Relaxed structures from a DFT study of a free-standing 0.73 nm thick (11-20) film of TaN (P-6m2); 5 atomic layers

They can include metastable forms, forms that only their symmetry keeps from distorting, and reference structures, such as a clean host or a free molecule. Many lattices were held, and may come from another functional.

A film (5 N and 5 Ta atoms), relaxed in PBEsol:
10
Lattice="2.8862 0 0 0 5.0874 0 0 0 20.9" pbc="T T F"
Ta 0 4.975 7.623
N 1.443 3.519 7.695
N 1.443 0.858 8.966
Ta 0 2.541 8.961
N 1.443 3.358 10.45
Ta 0 5.078 10.45
N 1.443 0.858 11.934
Ta 0 2.541 11.939
N 1.443 3.519 13.205
Ta 0 4.975 13.277

A film (5 N and 5 Ta atoms), relaxed in r2SCAN:
10
Lattice="2.8862 0 0 0 5.0874 0 0 0 20.9" pbc="T T F"
Ta 0 4.974 7.591
N 1.443 3.5 7.656
N 1.443 0.862 8.964
Ta 0 2.547 8.951
Ta 0 0.002 10.45
N 1.443 3.361 10.451
N 1.443 0.862 11.935
Ta 0 2.547 11.95
N 1.443 3.502 13.245
Ta 0 4.976 13.309
